Relaxed structures from a DFT study of octafluorocyclobutane adsorbed on TiN(111), with a full layer of O in the places of the next N, and H on one O in three

They can include metastable forms and reference structures, such as a clean host or a free molecule. Learned potentials proposed many of the starting structures, and made any amorphous part.

A slab (C4F8H4N36O24Ti48), relaxed in r2SCAN+rVV10 with the first 48 atoms held:
124
Lattice="10.3475 0 0 -5.1737 8.9612 0 0 0 31" pbc="T T F"
O 1.725 0 5
O 6.898 0 5
O -0.862 1.494 5
O 4.311 1.494 5
O 1.725 2.987 5
O 6.898 2.987 5
O -0.862 4.481 5
O 4.311 4.481 5
O -3.449 5.974 5
O 1.725 5.974 5
O -0.862 7.468 5
O 4.311 7.468 5
Ti 3.449 0 5.95
Ti 8.623 0 5.95
Ti 0.862 1.494 5.95
Ti 6.036 1.494 5.95
Ti -1.725 2.987 5.95
Ti 3.449 2.987 5.95
Ti 0.862 4.481 5.95
Ti 6.036 4.481 5.95
Ti -1.725 5.974 5.95
Ti 3.449 5.974 5.95
Ti -4.311 7.468 5.95
Ti 0.862 7.468 5.95
N 0 0 7.17
N 5.174 0 7.17
N 2.587 1.494 7.17
N 7.761 1.494 7.17
N 0 2.987 7.17
N 5.174 2.987 7.17
N -2.587 4.481 7.17
N 2.587 4.481 7.17
N 0 5.974 7.17
N 5.174 5.974 7.17
N -2.587 7.468 7.17
N 2.587 7.468 7.17
Ti 1.725 0 8.389
Ti 6.898 0 8.389
Ti -0.862 1.494 8.389
Ti 4.311 1.494 8.389
Ti 1.725 2.987 8.389
Ti 6.898 2.987 8.389
Ti -0.862 4.481 8.389
Ti 4.311 4.481 8.389
Ti -3.449 5.974 8.389
Ti 1.725 5.974 8.389
Ti -0.862 7.468 8.389
Ti 4.311 7.468 8.389
N 0.86 1.497 9.616
N 6.034 1.498 9.616
N -1.72 2.988 9.616
N 3.454 2.988 9.616
N 0.861 4.477 9.614
N 6.034 4.477 9.614
N -1.726 5.978 9.616
N 3.448 5.978 9.616
N -4.307 7.468 9.616
N 0.867 7.468 9.616
N -1.727 8.957 9.613
N 3.447 8.957 9.614
Ti 2.586 1.493 10.836
Ti 7.76 1.492 10.838
Ti -2.587 4.48 10.838
Ti 2.587 4.48 10.839
Ti -0.001 5.973 10.838
Ti 5.173 5.974 10.839
Ti 0 8.96 10.837
Ti 5.173 8.959 10.838
Ti 0.001 2.989 10.856
Ti 5.175 2.99 10.858
Ti -2.586 7.469 10.857
Ti 2.589 7.469 10.858
N -0.858 1.501 12.068
N 4.316 1.502 12.068
N 1.712 2.987 12.069
N 6.886 2.986 12.069
N -0.855 4.47 12.07
N 4.318 4.47 12.07
N -3.444 5.982 12.069
N 1.729 5.982 12.069
N -0.875 7.468 12.069
N 4.299 7.468 12.071
N -3.442 8.95 12.069
N 1.732 8.95 12.07
Ti 0.904 1.423 13.249
Ti 3.491 5.905 13.25
Ti 0.781 7.469 13.25
Ti 3.491 0.072 13.257
Ti 8.665 0.071 13.26
Ti 6.077 1.423 13.25
Ti 3.368 2.988 13.25
Ti 8.541 2.988 13.25
Ti 6.077 4.55 13.255
Ti 0.904 4.553 13.259
Ti -1.684 5.904 13.251
Ti 5.957 7.467 13.25
O 0 -0.001 14.269
O 2.585 1.49 14.271
O 7.759 1.491 14.272
O 2.585 4.476 14.272
O 7.759 4.476 14.271
O -0.001 5.971 14.273
O 5.176 5.969 14.287
O -0.002 8.959 14.271
O -0.001 2.984 14.384
O 5.171 2.982 14.377
O -2.587 7.47 14.379
O 2.583 7.465 14.38
H -0.003 2.976 15.346
H 5.17 2.991 15.34
H 2.575 7.438 15.342
H -2.599 7.466 15.341
F -3.371 5.913 16.758
F 3.559 5.937 16.802
F 4.932 7.645 16.911
F 5.613 4.222 17.074
C 5.905 5.485 17.421
C 4.65 6.431 17.392
C 5.992 5.663 18.981
C 4.608 6.403 18.965
F -3.35 6.471 19.34
F 3.615 5.636 19.433
F 4.588 7.596 19.559
F 6.033 4.534 19.687

A slab (C4F8H4N36O24Ti48), relaxed in r2SCAN+rVV10 with the first 48 atoms held:
124
Lattice="10.3475 0 0 -5.1737 8.9612 0 0 0 31" pbc="T T F"
O 1.725 0 5
O 6.898 0 5
O -0.862 1.494 5
O 4.311 1.494 5
O 1.725 2.987 5
O 6.898 2.987 5
O -0.862 4.481 5
O 4.311 4.481 5
O -3.449 5.974 5
O 1.725 5.974 5
O -0.862 7.468 5
O 4.311 7.468 5
Ti 3.449 0 5.95
Ti 8.623 0 5.95
Ti 0.862 1.494 5.95
Ti 6.036 1.494 5.95
Ti -1.725 2.987 5.95
Ti 3.449 2.987 5.95
Ti 0.862 4.481 5.95
Ti 6.036 4.481 5.95
Ti -1.725 5.974 5.95
Ti 3.449 5.974 5.95
Ti -4.311 7.468 5.95
Ti 0.862 7.468 5.95
N 0 0 7.17
N 5.174 0 7.17
N 2.587 1.494 7.17
N 7.761 1.494 7.17
N 0 2.987 7.17
N 5.174 2.987 7.17
N -2.587 4.481 7.17
N 2.587 4.481 7.17
N 0 5.974 7.17
N 5.174 5.974 7.17
N -2.587 7.468 7.17
N 2.587 7.468 7.17
Ti 1.725 0 8.389
Ti 6.898 0 8.389
Ti -0.862 1.494 8.389
Ti 4.311 1.494 8.389
Ti 1.725 2.987 8.389
Ti 6.898 2.987 8.389
Ti -0.862 4.481 8.389
Ti 4.311 4.481 8.389
Ti -3.449 5.974 8.389
Ti 1.725 5.974 8.389
Ti -0.862 7.468 8.389
Ti 4.311 7.468 8.389
N 0.86 1.498 9.616
N 6.034 1.498 9.616
N -1.721 2.988 9.616
N 3.453 2.988 9.616
N 0.86 4.477 9.614
N 6.034 4.477 9.614
N -1.727 5.978 9.616
N 3.447 5.978 9.616
N -4.308 7.468 9.616
N 0.866 7.468 9.616
N -1.727 8.957 9.613
N 3.447 8.958 9.614
Ti 2.585 1.493 10.837
Ti 7.759 1.494 10.839
Ti -2.587 4.48 10.839
Ti 2.586 4.48 10.838
Ti -0.002 5.972 10.838
Ti 5.173 5.973 10.838
Ti -0.001 8.96 10.836
Ti 5.173 8.96 10.837
Ti 0 2.99 10.858
Ti 5.175 2.99 10.858
Ti -2.586 7.469 10.858
Ti 2.587 7.47 10.856
N -0.858 1.502 12.069
N 4.315 1.502 12.067
N 1.711 2.987 12.069
N 6.885 2.987 12.07
N -0.857 4.469 12.071
N 4.317 4.47 12.069
N -3.445 5.982 12.069
N 1.729 5.982 12.068
N -0.876 7.468 12.069
N 4.298 7.468 12.07
N 1.73 8.949 12.069
N -3.443 8.95 12.069
Ti 6.076 1.423 13.249
Ti 3.367 2.988 13.25
Ti 0.78 7.468 13.25
Ti 5.955 7.468 13.25
Ti 3.489 0.071 13.257
Ti 8.664 0.072 13.258
Ti 0.902 1.424 13.25
Ti 8.541 2.988 13.25
Ti 0.902 4.552 13.257
Ti 6.075 4.55 13.255
Ti -1.685 5.904 13.251
Ti 3.491 5.903 13.251
O 2.585 1.49 14.271
O 7.756 1.488 14.268
O 2.584 4.478 14.272
O 7.754 4.48 14.287
O -0.002 5.972 14.271
O 5.172 5.973 14.271
O -0.003 8.958 14.271
O 5.171 8.958 14.272
O -0.001 2.983 14.381
O 5.17 2.98 14.377
O -2.588 7.467 14.377
O 2.584 7.465 14.383
H 0.003 2.993 15.343
H 5.173 2.98 15.339
H -2.594 7.449 15.339
H 2.578 7.461 15.346
F 5.918 4.479 16.806
F -1.001 4.552 16.806
F 8.013 2.813 16.879
F -3.101 6.209 17.051
C -2.08 4.022 17.386
C 6.997 4.948 17.432
C -2.033 4.021 18.959
C 6.949 4.796 18.998
F 5.93 4.032 19.409
F -1.016 4.742 19.445
F 8.296 2.814 19.524
F -3.38 5.943 19.678

A slab (C4F8H4N36O24Ti48), relaxed in r2SCAN+rVV10 with the first 48 atoms held:
124
Lattice="10.3475 0 0 -5.1737 8.9612 0 0 0 31" pbc="T T F"
O 1.725 0 5
O 6.898 0 5
O -0.862 1.494 5
O 4.311 1.494 5
O 1.725 2.987 5
O 6.898 2.987 5
O -0.862 4.481 5
O 4.311 4.481 5
O -3.449 5.974 5
O 1.725 5.974 5
O -0.862 7.468 5
O 4.311 7.468 5
Ti 3.449 0 5.95
Ti 8.623 0 5.95
Ti 0.862 1.494 5.95
Ti 6.036 1.494 5.95
Ti -1.725 2.987 5.95
Ti 3.449 2.987 5.95
Ti 0.862 4.481 5.95
Ti 6.036 4.481 5.95
Ti -1.725 5.974 5.95
Ti 3.449 5.974 5.95
Ti -4.311 7.468 5.95
Ti 0.862 7.468 5.95
N 0 0 7.17
N 5.174 0 7.17
N 2.587 1.494 7.17
N 7.761 1.494 7.17
N 0 2.987 7.17
N 5.174 2.987 7.17
N -2.587 4.481 7.17
N 2.587 4.481 7.17
N 0 5.974 7.17
N 5.174 5.974 7.17
N -2.587 7.468 7.17
N 2.587 7.468 7.17
Ti 1.725 0 8.389
Ti 6.898 0 8.389
Ti -0.862 1.494 8.389
Ti 4.311 1.494 8.389
Ti 1.725 2.987 8.389
Ti 6.898 2.987 8.389
Ti -0.862 4.481 8.389
Ti 4.311 4.481 8.389
Ti -3.449 5.974 8.389
Ti 1.725 5.974 8.389
Ti -0.862 7.468 8.389
Ti 4.311 7.468 8.389
N 0.861 1.498 9.616
N 6.034 1.498 9.616
N -1.72 2.988 9.616
N 3.453 2.988 9.616
N 0.86 4.478 9.613
N 6.034 4.477 9.613
N -1.726 5.978 9.616
N 3.448 5.978 9.616
N -4.307 7.468 9.616
N 0.866 7.468 9.616
N -1.727 8.958 9.614
N 3.447 8.957 9.613
Ti 0 0 10.837
Ti 2.586 1.493 10.837
Ti 7.76 1.493 10.836
Ti -2.587 4.48 10.838
Ti 2.586 4.481 10.839
Ti -0.001 5.974 10.839
Ti 5.173 5.973 10.838
Ti -0.001 8.96 10.838
Ti 0.001 2.99 10.858
Ti 5.174 2.99 10.856
Ti -2.586 7.47 10.858
Ti 2.587 7.47 10.858
N -0.858 1.502 12.068
N 4.316 1.503 12.068
N 1.712 2.988 12.07
N 6.885 2.987 12.069
N -0.856 4.471 12.07
N 4.318 4.47 12.07
N -3.445 5.983 12.068
N 1.728 5.983 12.069
N -0.875 7.468 12.07
N 4.299 7.469 12.069
N -3.443 8.951 12.07
N 1.731 8.951 12.069
Ti 6.077 1.424 13.249
Ti 8.542 2.988 13.248
Ti -1.685 5.906 13.248
Ti 3.489 5.905 13.249
Ti 0.782 7.468 13.249
Ti 3.49 0.072 13.257
Ti 8.664 0.073 13.258
Ti 0.904 1.424 13.251
Ti 3.367 2.99 13.251
Ti 0.903 4.553 13.259
Ti 6.077 4.553 13.258
Ti 5.955 7.469 13.251
O 5.171 0 14.268
O 2.586 1.491 14.272
O 7.759 1.491 14.271
O 2.584 4.479 14.273
O 7.758 4.475 14.268
O -0.005 5.971 14.288
O 5.172 5.971 14.272
O 5.171 8.959 14.271
O -0.002 2.983 14.377
O 5.172 2.985 14.383
O -2.589 7.468 14.381
O 2.588 7.468 14.377
H -0.01 2.991 15.339
H 5.168 2.979 15.346
H 2.58 7.44 15.339
H -2.584 7.456 15.344
F -1.834 5.777 16.782
F 1.56 6.198 16.844
F -0.013 7.727 16.927
F -0.279 4.253 17.083
C -0.72 5.47 17.441
C 0.41 6.562 17.419
C -0.827 5.623 19.004
C 0.443 6.547 18.993
F -1.934 6.279 19.373
F 1.528 5.929 19.474
F 0.293 7.734 19.578
F -0.707 4.494 19.7

A slab (C4F8H4N36O24Ti48), relaxed in rev-vdW-DF2 with the first 48 atoms held:
124
Lattice="10.362 0 0 -5.181 8.9737 0 0 0 31.0434" pbc="T T F"
O 1.727 0 5.007
O 6.908 0 5.007
O -0.863 1.496 5.007
O 4.317 1.496 5.007
O 1.727 2.991 5.007
O 6.908 2.991 5.007
O -0.863 4.487 5.007
O 4.317 4.487 5.007
O -3.454 5.982 5.007
O 1.727 5.982 5.007
O -0.863 7.479 5.007
O 4.317 7.479 5.007
Ti 3.454 0 5.958
Ti 8.635 0 5.958
Ti 0.863 1.496 5.958
Ti 6.045 1.496 5.958
Ti -1.727 2.991 5.958
Ti 3.454 2.991 5.958
Ti 0.863 4.487 5.958
Ti 6.045 4.487 5.958
Ti -1.727 5.982 5.958
Ti 3.454 5.982 5.958
Ti -4.317 7.479 5.958
Ti 0.863 7.479 5.958
N 0 0 7.18
N 5.181 0 7.18
N 2.591 1.496 7.18
N 7.772 1.496 7.18
N 0 2.991 7.18
N 5.181 2.991 7.18
N -2.591 4.487 7.18
N 2.591 4.487 7.18
N 0 5.982 7.18
N 5.181 5.982 7.18
N -2.591 7.479 7.18
N 2.591 7.479 7.18
Ti 1.727 0 8.401
Ti 6.908 0 8.401
Ti -0.863 1.496 8.401
Ti 4.317 1.496 8.401
Ti 1.727 2.991 8.401
Ti 6.908 2.991 8.401
Ti -0.863 4.487 8.401
Ti 4.317 4.487 8.401
Ti -3.454 5.982 8.401
Ti 1.727 5.982 8.401
Ti -0.863 7.479 8.401
Ti 4.317 7.479 8.401
N 0.862 1.5 9.629
N 6.043 1.5 9.629
N -1.722 2.992 9.629
N 3.458 2.992 9.629
N 0.861 4.484 9.627
N 6.042 4.483 9.627
N -1.728 5.987 9.629
N 3.452 5.987 9.629
N -4.313 7.479 9.629
N 0.868 7.479 9.629
N -1.729 8.971 9.627
N 3.452 8.97 9.627
Ti 0 0 10.853
Ti 5.181 0 10.853
Ti 2.59 1.496 10.853
Ti 7.771 1.495 10.852
Ti 0.001 2.993 10.872
Ti 5.182 2.993 10.872
Ti -2.59 4.487 10.852
Ti 2.591 4.486 10.853
Ti 0 5.982 10.852
Ti 5.181 5.982 10.852
Ti -2.589 7.481 10.872
Ti 2.591 7.48 10.871
N -0.859 1.504 12.082
N 4.322 1.504 12.083
N 1.715 2.992 12.084
N 6.896 2.992 12.084
N -0.857 4.476 12.085
N 4.324 4.476 12.084
N -3.449 5.991 12.083
N 1.732 5.991 12.083
N -0.876 7.478 12.084
N 4.305 7.478 12.084
N -3.447 8.963 12.084
N 1.734 8.963 12.084
Ti 3.494 0.071 13.273
Ti 8.677 0.072 13.275
Ti 0.904 1.428 13.265
Ti 6.085 1.426 13.266
Ti 3.374 2.991 13.267
Ti 8.555 2.992 13.268
Ti 0.904 4.558 13.274
Ti 6.085 4.558 13.275
Ti -1.686 5.913 13.269
Ti 3.495 5.912 13.268
Ti 0.783 7.48 13.268
Ti 5.965 7.479 13.267
O 2.588 1.492 14.31
O 7.77 1.493 14.298
O 2.589 4.485 14.296
O 7.77 4.484 14.298
O -0.001 5.98 14.298
O 5.18 5.98 14.298
O -0.002 8.972 14.297
O 5.18 8.97 14.296
O -0.001 2.99 14.406
O 5.182 2.99 14.403
O -2.592 7.476 14.404
O 2.589 7.476 14.408
H 0.004 2.98 15.379
H 5.181 2.962 15.376
H -2.598 7.492 15.377
H 2.584 7.47 15.381
F 0.798 1.335 16.921
F 4.221 1.564 16.946
F 2.746 3.199 17.111
F -2.915 8.687 17.242
C 1.897 0.967 17.593
C 3.106 1.986 17.567
C 3.168 1.931 19.147
C 1.805 1.136 19.163
F 0.764 1.913 19.527
F 4.2 1.184 19.592
F 3.156 3.12 19.77
F -3.379 8.97 19.872

A slab (C4F8H4N36O24Ti48), relaxed in vdW-DF2 with the first 48 atoms held:
124
Lattice="10.6041 0 0 -5.3021 9.1834 0 0 0 31.7688" pbc="T T F"
O 1.768 0 5.124
O 7.069 0 5.124
O -0.883 1.531 5.124
O 4.418 1.531 5.124
O 1.768 3.061 5.124
O 7.069 3.061 5.124
O -0.883 4.592 5.124
O 4.418 4.592 5.124
O -3.535 6.122 5.124
O 1.768 6.122 5.124
O -0.883 7.653 5.124
O 4.418 7.653 5.124
Ti 3.534 0 6.098
Ti 8.837 0 6.098
Ti 0.883 1.531 6.098
Ti 6.186 1.531 6.098
Ti -1.768 3.061 6.098
Ti 3.534 3.061 6.098
Ti 0.883 4.592 6.098
Ti 6.186 4.592 6.098
Ti -1.768 6.122 6.098
Ti 3.534 6.122 6.098
Ti -4.418 7.653 6.098
Ti 0.883 7.653 6.098
N 0 0 7.348
N 5.302 0 7.348
N 2.651 1.531 7.348
N 7.953 1.531 7.348
N 0 3.061 7.348
N 5.302 3.061 7.348
N -2.651 4.592 7.348
N 2.651 4.592 7.348
N 0 6.122 7.348
N 5.302 6.122 7.348
N -2.651 7.653 7.348
N 2.651 7.653 7.348
Ti 1.768 0 8.597
Ti 7.069 0 8.597
Ti -0.883 1.531 8.597
Ti 4.418 1.531 8.597
Ti 1.768 3.061 8.597
Ti 7.069 3.061 8.597
Ti -0.883 4.592 8.597
Ti 4.418 4.592 8.597
Ti -3.535 6.122 8.597
Ti 1.768 6.122 8.597
Ti -0.883 7.653 8.597
Ti 4.418 7.653 8.597
N 0.882 1.535 9.852
N 6.184 1.536 9.852
N -1.762 3.062 9.852
N 3.54 3.062 9.852
N 0.881 4.588 9.851
N 6.183 4.588 9.851
N -1.769 6.127 9.852
N 3.533 6.127 9.853
N -4.413 7.654 9.852
N 0.889 7.654 9.852
N -1.77 9.179 9.85
N 3.532 9.179 9.851
Ti 0.001 -0.001 11.097
Ti 5.302 0 11.097
Ti 2.651 1.53 11.097
Ti 7.953 1.53 11.097
Ti 0.002 3.064 11.132
Ti 5.304 3.064 11.132
Ti -2.65 4.591 11.097
Ti 2.651 4.59 11.098
Ti 0 6.122 11.097
Ti 5.302 6.122 11.097
Ti -2.649 7.656 11.132
Ti 2.653 7.656 11.131
N -0.88 1.538 12.364
N 4.422 1.538 12.364
N 1.757 3.062 12.366
N 7.059 3.062 12.366
N -0.878 4.583 12.366
N 4.425 4.583 12.366
N -3.53 6.129 12.364
N 1.772 6.13 12.365
N -0.894 7.653 12.365
N 4.408 7.653 12.366
N -3.529 9.175 12.365
N 1.774 9.174 12.366
Ti 3.582 0.083 13.585
Ti 8.887 0.084 13.589
Ti 0.931 1.453 13.575
Ti 6.234 1.451 13.578
Ti 3.443 3.062 13.577
Ti 8.745 3.063 13.58
Ti 0.932 4.675 13.588
Ti 6.234 4.675 13.588
Ti -1.719 6.043 13.58
Ti 3.583 6.042 13.58
Ti 0.79 7.656 13.58
Ti 6.094 7.655 13.579
O 2.65 1.527 14.619
O 7.953 1.528 14.607
O 2.649 4.59 14.606
O 7.952 4.59 14.607
O 0 6.121 14.607
O 5.302 6.12 14.607
O -0.002 9.182 14.606
O 5.302 9.181 14.606
O 0 3.062 14.719
O 5.304 3.061 14.717
O -2.651 7.65 14.717
O 2.65 7.651 14.722
H 0.006 3.049 15.689
H 5.305 3.038 15.687
H 2.645 7.646 15.693
H -2.657 7.662 15.687
F 0.852 1.493 17.242
F 4.328 1.517 17.236
F 2.933 3.252 17.405
F -3.056 8.948 17.492
C 1.955 1.043 17.891
C 3.224 2.002 17.868
C 1.897 1.175 19.476
C 3.288 1.938 19.457
F 4.318 1.161 19.908
F 0.867 1.97 19.894
F 3.307 3.14 20.091
F 1.879 0.001 20.161
